Relaxed surfaces of MgZr3Zn4 (Im-3m)

Miller indices refer to the conventional cell with roughly a = 6.6 Å. A slab's termination, or an adsorbate's site, needn't be the most stable one. Unless it was free, the lattice is the bulk crystal's, which may come from another functional.

A (110) slab (3 Mg, 12 Zn and 9 Zr atoms), relaxed in r2SCAN with the first 8 atoms held:
24
Lattice="5.7397 0 0 -1.9132 5.4114 0 0 0 26.7161" pbc="T T F"
Mg 0 0 12.186
Zn 2.87 0 12.186
Zn -0.957 2.706 12.186
Zr 1.913 2.706 12.186
Zn 0.957 1.353 14.53
Zr 3.826 1.353 14.53
Zr 0 4.059 14.53
Zn 2.87 4.059 14.53
Mg 1.913 2.706 7.216
Zr 0 0 7.571
Zn 2.87 0 7.569
Zn -0.957 2.706 7.569
Zn 1.075 1.52 9.741
Zn 2.751 3.891 9.741
Zr 3.95 1.265 9.884
Zr -0.124 4.146 9.884
Mg 1.913 2.706 16.817
Zr 0 0 16.892
Zn 2.87 0 16.853
Zn -0.957 2.706 16.853
Zr 3.845 1.34 19.164
Zn 1.029 1.455 19.174
Zn 2.798 3.957 19.174
Zr -0.019 4.072 19.164

A (100) slab (4 Mg, 16 Zn and 12 Zr atoms), relaxed in r2SCAN with the first 16 atoms held:
32
Lattice="6.6276 0 0 0 6.6276 0 0 0 26.5984" pbc="T T F"
Zr 0 0 10.814
Zr 3.314 0 10.814
Zr 0 3.314 10.814
Mg 3.314 3.314 10.814
Zn 1.657 1.657 12.471
Zn 4.971 1.657 12.471
Zn 1.657 4.971 12.471
Zn 4.971 4.971 12.471
Mg 0 0 14.128
Zr 3.314 0 14.128
Zr 0 3.314 14.128
Zr 3.314 3.314 14.128
Zn 1.657 1.657 15.785
Zn 4.971 1.657 15.785
Zn 1.657 4.971 15.785
Zn 4.971 4.971 15.785
Mg 0 0 7.305
Zr 3.314 0 7.613
Zr 0 3.314 7.613
Zr 3.314 3.314 7.732
Zn 1.585 1.585 9.11
Zn 5.043 1.585 9.11
Zn 1.585 5.043 9.11
Zn 5.043 5.043 9.11
Zr 0 0 17.413
Zr 3.314 0 17.467
Zr 0 3.314 17.467
Mg 3.314 3.314 17.657
Zn 1.564 1.564 19.091
Zn 5.064 1.564 19.091
Zn 1.564 5.064 19.091
Zn 5.064 5.064 19.091

A (211) slab (4 Mg, 16 Zn and 12 Zr atoms), relaxed in r2SCAN with the first 16 atoms held:
32
Lattice="5.7397 0 0 0 9.3729 0 0 0 24.47" pbc="T T F"
Zn 0.957 2.343 10.206
Zr 3.826 2.343 10.206
Zn 0.957 7.03 10.206
Zr 3.826 7.03 10.206
Mg 1.913 0 11.559
Zn 4.783 0 11.559
Zr 1.913 4.686 11.559
Zn 4.783 4.686 11.559
Zr 0 2.343 12.911
Zn 2.87 2.343 12.911
Zr 0 7.03 12.911
Zn 2.87 7.03 12.911
Zn 0.957 0 14.264
Zr 3.826 0 14.264
Zn 0.957 4.686 14.264
Mg 3.826 4.686 14.264
Zn 4.796 2.316 7.596
Zn 4.796 7.057 7.596
Zr 1.921 2.294 7.657
Zr 1.921 7.078 7.657
Zn 2.946 4.686 8.722
Zr 0.098 0 8.815
Zn 2.982 0 8.77
Mg 0.057 4.686 8.756
Zr 1.768 2.379 15.631
Zr 1.768 6.994 15.631
Zn 4.579 2.309 15.87
Zn 4.579 7.064 15.87
Zn 2.812 0 16.755
Zn 2.863 4.686 16.823
Zr 5.667 4.686 16.771
Mg 5.727 0 16.95

A (321) slab (6 Mg, 24 Zn and 18 Zr atoms), relaxed in r2SCAN with the first 16 atoms held:
48
Lattice="5.7397 0 0 -1.9132 14.3173 0 0 0 24.7422" pbc="T T F"
Zr 1.913 5.625 11.043
Zn 4.783 5.625 11.043
Zn 0.957 12.783 11.043
Zr 3.826 12.783 11.043
Mg 0 3.068 11.928
Zn 2.87 3.068 11.928
Zn -0.957 10.227 11.928
Zr 1.913 10.227 11.928
Zn 0.957 0.511 12.814
Zr 3.826 0.511 12.814
Zr 0 7.67 12.814
Zn 2.87 7.67 12.814
Zn 0.957 5.113 13.7
Zr 3.826 5.113 13.7
Mg 0 12.272 13.7
Zn 2.87 12.272 13.7
Zn -1.026 8.735 7.596
Zr 0.105 1.526 7.703
Zn 3.002 1.559 7.742
Zr 1.955 8.54 7.773
Mg 1.857 13.177 8.26
Zn 2.871 5.988 8.39
Zr -0.029 6.29 8.41
Zn -0.92 13.233 8.508
Zn 1.307 3.742 8.908
Zn 2.991 10.775 9.041
Zr 4.17 3.553 9.286
Zr 0.075 10.634 9.293
Zn 4.65 0.925 10.144
Zr 1.786 1.127 10.218
Mg 3.81 8.189 10.23
Zn 0.941 8.151 10.278
Zr 1.824 2.56 14.478
Zn 1.13 9.655 14.547
Zn 4.7 2.5 14.571
Zr 3.977 9.716 14.562
Zn 2.91 0.132 15.51
Zn -0.763 7.145 15.491
Zr -1.816 14.237 15.512
Mg 2.133 7.069 15.752
Zr -0.078 4.567 16.263
Zr 1.611 11.86 16.302
Zn 2.796 4.369 16.37
Zn -1.245 11.69 16.489
Zn 1.038 2.135 17.053
Zr 0.093 9.256 17.053
Zn 2.894 9.518 17.107
Mg 3.955 1.952 17.251

A (431) slab (8 Mg, 32 Zn and 24 Zr atoms), relaxed in r2SCAN with the first 24 atoms held:
64
Lattice="5.7397 0 0 1.9132 19.5112 0 0 0 24.7484" pbc="T T F"
Zn 0.957 7.504 10.749
Mg 3.826 7.504 10.749
Zr 1.913 17.26 10.749
Zn 4.783 17.26 10.749
Zr 1.913 4.878 11.399
Zn 4.783 4.878 11.399
Zn 2.87 14.633 11.399
Zr 5.74 14.633 11.399
Zn 2.87 2.251 12.049
Mg 5.74 2.251 12.049
Zr 3.826 12.007 12.049
Zn 6.696 12.007 12.049
Zr 1.913 9.38 12.699
Zn 4.783 9.38 12.699
Zn 2.87 19.136 12.699
Zr 5.74 19.136 12.699
Zn 2.87 6.754 13.349
Zr 5.74 6.754 13.349
Mg 3.826 16.51 13.349
Zn 6.696 16.51 13.349
Zn 0.957 4.127 13.999
Zr 3.826 4.127 13.999
Zr 1.913 13.883 13.999
Zn 4.783 13.883 13.999
Zn 6.697 10.528 7.603
Zr 0.15 1.093 7.734
Zr 3.754 10.817 7.716
Zn 3.056 0.706 7.777
Mg 6.096 17.696 7.813
Zn 5.11 8.345 8.02
Zr 2.252 8.12 8.212
Zn 3.304 18.094 8.288
Zn 2.724 5.425 8.798
Zr 5.562 5.726 8.798
Zr 3.686 15.375 8.827
Zn 6.55 15.242 8.854
Zn 1.108 3.249 9.206
Mg 1.844 12.736 9.333
Zr 3.99 2.901 9.438
Zn 4.76 12.841 9.362
Zn 4.581 0.213 10.029
Zr 5.622 10.125 10.113
Zr 1.717 0.554 10.238
Zn 2.738 10.124 10.16
Zn 2.866 11.291 14.537
Zn 4.755 1.443 14.598
Zr 1.875 1.494 14.563
Mg 5.747 11.221 14.568
Zr 3.737 8.709 15.273
Zr 1.979 18.293 15.339
Zn 4.79 18.371 15.351
Zn 6.562 8.468 15.581
Zn 4.905 6.137 15.895
Zr 5.701 15.787 15.928
Zn 2.861 15.698 15.966
Mg 2.037 5.975 16.164
Zr 5.516 3.404 16.456
Zr 3.814 13.001 16.539
Zn 2.621 3.21 16.598
Zn 6.637 13.152 16.568
Zr 1.864 10.605 16.989
Zn 0.895 0.938 17.058
Zn 4.829 10.488 17.121
Mg 3.83 0.64 17.164

A (431) slab (8 Mg, 32 Zn and 24 Zr atoms), relaxed in r2SCAN with the first 28 atoms held:
64
Lattice="5.7397 0 0 1.9132 19.5112 0 0 0 25.3983" pbc="T T F"
Zn 0.957 7.504 10.749
Mg 3.826 7.504 10.749
Zr 1.913 17.26 10.749
Zn 4.783 17.26 10.749
Zr 1.913 4.878 11.399
Zn 4.783 4.878 11.399
Zn 2.87 14.633 11.399
Zr 5.74 14.633 11.399
Zn 2.87 2.251 12.049
Mg 5.74 2.251 12.049
Zr 3.826 12.007 12.049
Zn 6.696 12.007 12.049
Zr 1.913 9.38 12.699
Zn 4.783 9.38 12.699
Zn 2.87 19.136 12.699
Zr 5.74 19.136 12.699
Zn 2.87 6.754 13.349
Zr 5.74 6.754 13.349
Mg 3.826 16.51 13.349
Zn 6.696 16.51 13.349
Zn 0.957 4.127 13.999
Zr 3.826 4.127 13.999
Zr 1.913 13.883 13.999
Zn 4.783 13.883 13.999
Zr 1.913 1.501 14.649
Zn 4.783 1.501 14.649
Zn 2.87 11.256 14.649
Mg 5.74 11.256 14.649
Zr 0.187 1.059 7.739
Zn 3.095 0.674 7.797
Mg 6.154 17.66 7.83
Zn 4.75 8.345 8.219
Zr 1.979 8.102 8.326
Zn 3.366 18.069 8.306
Zn 2.794 5.472 8.777
Zr 5.644 5.788 8.79
Zn 6.711 15.181 8.872
Zr 3.811 15.36 8.857
Zn 1.147 3.252 9.175
Mg 1.948 12.618 9.254
Zr 4.036 2.905 9.425
Zn 4.817 12.74 9.508
Zn 2.978 10.156 9.893
Zn 4.587 0.217 10.041
Zr 5.812 10.07 10.116
Zr 1.714 0.576 10.242
Zn 1.128 8.589 15.253
Zr 3.971 8.629 15.279
Zr 1.97 18.27 15.325
Zn 4.789 18.426 15.386
Zr 5.615 15.81 15.921
Zn 4.987 5.966 15.971
Zn 2.777 15.62 16.054
Mg 2.14 5.931 16.231
Zr 5.741 3.353 16.525
Zn 2.883 3.212 16.619
Zr 4.054 13.055 16.573
Zn 6.901 13.372 16.63
Zn 0.997 0.788 17.096
Mg 3.941 0.647 17.23
Zr 1.526 10.666 17.176
Zn 4.413 10.434 17.374
Zr 5.809 7.968 17.693
Zn 2.847 8.287 17.795

A (310) slab (5 Mg, 20 Zn and 15 Zr atoms), relaxed in r2SCAN with the first 12 atoms held:
40
Lattice="6.6276 0 0 -3.3138 10.4792 0 0 0 25.4792" pbc="T T F"
Zn 1.657 2.096 11.692
Zn 4.971 2.096 11.692
Zr 0 7.335 11.692
Zr 3.314 7.335 11.692
Zr 0 0 12.74
Mg 3.314 0 12.74
Zn -1.657 5.24 12.74
Zn 1.657 5.24 12.74
Zr 0 3.144 13.788
Zr 3.314 3.144 13.788
Zn -1.657 8.383 13.788
Zn 1.657 8.383 13.788
Zn 1.679 0.176 7.608
Zn 4.949 0.176 7.608
Zn 1.718 3.067 8.534
Zn 4.91 3.067 8.534
Mg 3.314 8.398 8.454
Zr 0 8.536 8.716
Zn -1.674 6.29 9.545
Zn 1.674 6.29 9.545
Zr 3.314 1.024 9.645
Zr 0 1.101 9.633
Mg 0 4.245 10.504
Zr 3.314 4.162 10.589
Zn -1.688 9.429 10.702
Zn 1.688 9.429 10.702
Mg 3.314 6.297 14.771
Zn 1.603 1.063 14.901
Zn 5.025 1.063 14.901
Zr 0 6.293 14.858
Zn 1.604 4.128 15.832
Zn 5.023 4.128 15.832
Zr 3.314 9.41 15.894
Zr 0 9.453 15.872
Zr 3.314 2.156 16.825
Zn -1.702 7.35 16.907
Zn 1.702 7.35 16.907
Mg 0 2.044 17.07
Zr 3.314 5.239 17.69
Zr 0 5.274 17.775

A (510) slab (8 Mg, 32 Zn and 24 Zr atoms), relaxed in r2SCAN with the first 24 atoms held:
64
Lattice="6.6276 0 0 -3.3138 16.8972 0 0 0 24.7484" pbc="T T F"
Zn 1.657 0 10.749
Zn 4.971 0 10.749
Zr 0 8.449 10.749
Zr 3.314 8.449 10.749
Zn 1.657 3.249 11.399
Zn 4.971 3.249 11.399
Mg 0 11.698 11.399
Zr 3.314 11.698 11.399
Zn 1.657 6.499 12.049
Zn 4.971 6.499 12.049
Zr 0 14.948 12.049
Zr 3.314 14.948 12.049
Zr 0 1.3 12.699
Mg 3.314 1.3 12.699
Zn -1.657 9.748 12.699
Zn 1.657 9.748 12.699
Zr 0 4.549 13.349
Zr 3.314 4.549 13.349
Zn -1.657 12.998 13.349
Zn 1.657 12.998 13.349
Zr 0 7.799 13.999
Mg 3.314 7.799 13.999
Zn -1.657 16.247 13.999
Zn 1.657 16.247 13.999
Mg 3.314 9.05 7.506
Zn 1.721 0.866 7.553
Zn 4.906 0.866 7.553
Zr 0 9.344 7.668
Zn 1.708 3.823 8.159
Zn 4.92 3.823 8.159
Zr 3.314 12.247 8.235
Zr 0 12.317 8.323
Mg 3.314 15.59 8.503
Zn 1.532 7.138 8.726
Zn 5.096 7.138 8.726
Zr 0 15.651 8.845
Zr 0 1.945 9.444
Zr 3.314 1.954 9.489
Zn -1.685 10.403 9.529
Zn 1.685 10.403 9.529
Mg 0 5.171 10.02
Zr 3.314 5.239 10.029
Zn -1.726 13.714 10.033
Zn 1.726 13.714 10.033
Zr 0 11.035 14.601
Zn 1.603 2.621 14.717
Zn 5.024 2.621 14.717
Zr 3.314 11.009 14.72
Zn 1.6 5.75 15.273
Zn 5.028 5.75 15.273
Mg 3.314 14.193 15.353
Zr 0 14.364 15.355
Zr 0 0.553 15.907
Zr 3.314 0.622 15.905
Zn -1.619 9.235 16.103
Zn 1.619 9.235 16.103
Zr 3.314 3.906 16.485
Zn -1.51 12.317 16.54
Zn 1.51 12.317 16.54
Mg 0 3.812 16.737
Zr 3.314 7.146 16.93
Zr 0 7.129 17.051
Zn -1.734 15.534 17.239
Zn 1.734 15.534 17.239
